Relaxed structures from a DFT study of As on O's site in ZrO2 (P21/c); on the O site with 3 Zr at a mean 2.09 Å

They can include metastable forms, forms that only their symmetry keeps from distorting, and reference structures, such as a clean host or a free molecule. Many lattices were held, and may come from another functional. Learned potentials proposed many of the starting structures, and made any amorphous part.

A supercell with the defect (1 As, 95 O and 48 Zr atoms, net moment 1 μB), relaxed in HSE06:
144
Lattice="-4.2917 -10.4497 -5.2508 4.2917 -10.4497 5.2508 -11.1685 5.2249 5.2802" pbc="T T T"
Zr -3.391 -10.229 -3.721
O -4.957 -9.094 -2.754
O -4.5 -11.786 -2.506
O -4.493 -6.555 -2.508
O -2.632 -14.784 -1.809
O -7.778 -9.562 -1.813
O -2.645 -9.569 -1.82
O -2.621 -4.335 -1.831
Zr -6.064 -10.67 -1.52
Zr -6.062 -5.453 -1.517
Zr -3.829 -13.279 -1.102
Zr -8.967 -8.057 -1.072
Zr -3.834 -8.056 -1.1
O -2.086 -17.406 -0.822
O -7.24 -12.174 -0.783
O -2.122 -12.189 -0.812
O -12.396 -6.959 -0.771
O -7.254 -6.952 -0.783
O -2.129 -6.931 -0.811
O -0.242 -19.626 -0.129
O -5.386 -14.414 -0.112
O -0.199 -14.405 -0.107
O -10.533 -9.179 -0.088
O -5.393 -9.186 -0.125
O -0.326 -9.154 -0.119
O -10.542 -3.976 -0.097
O -5.384 -3.959 -0.116
O -0.231 -3.926 -0.135
O -4.919 -11.723 0.127
O -4.934 -6.489 0.121
O -10.076 -6.498 0.15
O -3.069 -13.957 0.807
O -8.216 -8.719 0.845
O -3.088 -8.693 0.814
O -13.375 -3.502 0.827
O -8.208 -3.506 0.814
O -3.059 -3.482 0.781
Zr -1.336 -18.056 1.097
Zr -6.49 -12.862 1.107
Zr -1.366 -12.858 1.091
Zr -11.632 -7.616 1.133
Zr -6.502 -7.602 1.134
Zr -1.386 -7.544 1.095
Zr -11.643 -2.416 1.131
Zr -6.472 -2.427 1.119
Zr -1.335 -2.389 1.085
Zr -4.253 -15.466 1.541
Zr 0.921 -15.441 1.525
Zr -4.25 -10.23 1.518
Zr 0.585 -10.144 1.522
Zr -4.27 -4.997 1.535
Zr 0.905 -4.986 1.53
Zr -4.245 0.218 1.537
Zr -9.401 -10.243 1.555
Zr -9.398 -5.004 1.558
O -2.529 -16.564 1.831
O -7.677 -11.351 1.83
O -2.512 -11.317 1.817
O -7.671 -6.073 1.835
O -2.539 -6.072 1.828
O -2.522 -0.88 1.808
O -12.833 -6.112 1.853
O -7.641 -0.922 1.86
O -5.816 -14.35 2.523
O -0.652 -14.31 2.511
O -10.948 -9.09 2.543
O -5.813 -9.115 2.501
O -10.986 -3.898 2.54
O -5.813 -3.888 2.521
O -0.664 -3.858 2.499
O -5.811 1.336 2.534
O -0.799 -8.993 2.576
O -0.225 -11.752 2.747
O -5.332 -6.566 2.736
O -0.191 -6.522 2.747
O -5.359 -17.028 2.768
O -10.523 -11.796 2.772
O -5.351 -11.818 2.752
O -10.492 -6.57 2.789
O -10.501 -1.373 2.775
O -5.329 -1.349 2.767
O -8.67 -14.82 3.441
O -3.482 -14.794 3.433
O -3.506 -9.606 3.436
O 1.592 -9.615 3.413
O -3.475 -4.331 3.425
O -8.685 -9.681 3.487
O -8.651 -4.316 3.46
O -8.606 0.863 3.459
Zr -6.935 -15.904 3.739
Zr -6.917 -10.719 3.719
Zr -12.095 -5.457 3.739
Zr -1.764 -5.44 3.738
Zr -12.075 -0.22 3.746
Zr -1.81 -10.677 3.774
Zr -12.067 -10.648 3.761
Zr -6.954 -5.465 3.796
Zr -6.884 -0.225 3.764
Zr 0.476 -13.276 4.145
Zr -4.643 -8.051 4.119
Zr -9.826 -13.28 4.169
Zr -4.684 -13.306 4.171
Zr -9.778 -8.069 4.166
Zr 0.474 -8.049 4.163
O -7.924 -7.246 4.244
Zr -9.837 -2.811 4.204
Zr -4.663 -2.843 4.167
Zr -9.807 2.374 4.182
O 2.205 -12.173 4.371
O -2.91 -6.988 4.432
O -8.085 -12.227 4.458
O -2.969 -12.188 4.471
O -8.098 -1.741 4.465
O -6.164 -9.274 5.119
O -6.179 -3.928 5.139
O -1.088 -9.201 5.167
O -5.775 -11.767 5.398
O -10.932 -11.715 5.402
O -0.634 -11.735 5.385
O -5.619 -6.585 5.359
O -11.01 -6.479 5.398
O -0.625 -6.501 5.39
O -5.792 -1.259 5.402
O -10.99 -1.208 5.381
O -10.947 3.973 5.403
O 1.24 -8.719 6.048
O -3.897 -8.76 6.066
O -9.027 -8.679 6.109
O -3.897 -3.531 6.074
O -9.077 1.752 6.092
As -8.255 -5.586 6.243
O -9.292 -3.201 6.198
Zr -7.135 -7.851 6.306
Zr -2.204 -7.632 6.37
Zr -7.404 -2.355 6.386
Zr -5.032 -10.31 6.801
Zr -5.137 -5.034 6.778
O -8.53 -11.331 7.084
O -3.398 -6.13 7.091
O -8.495 -0.781 7.084
O -6.611 -9.2 7.785
O -6.683 -3.851 7.796
O -6.241 -6.639 8.036
Zr -7.79 -5.408 9.032
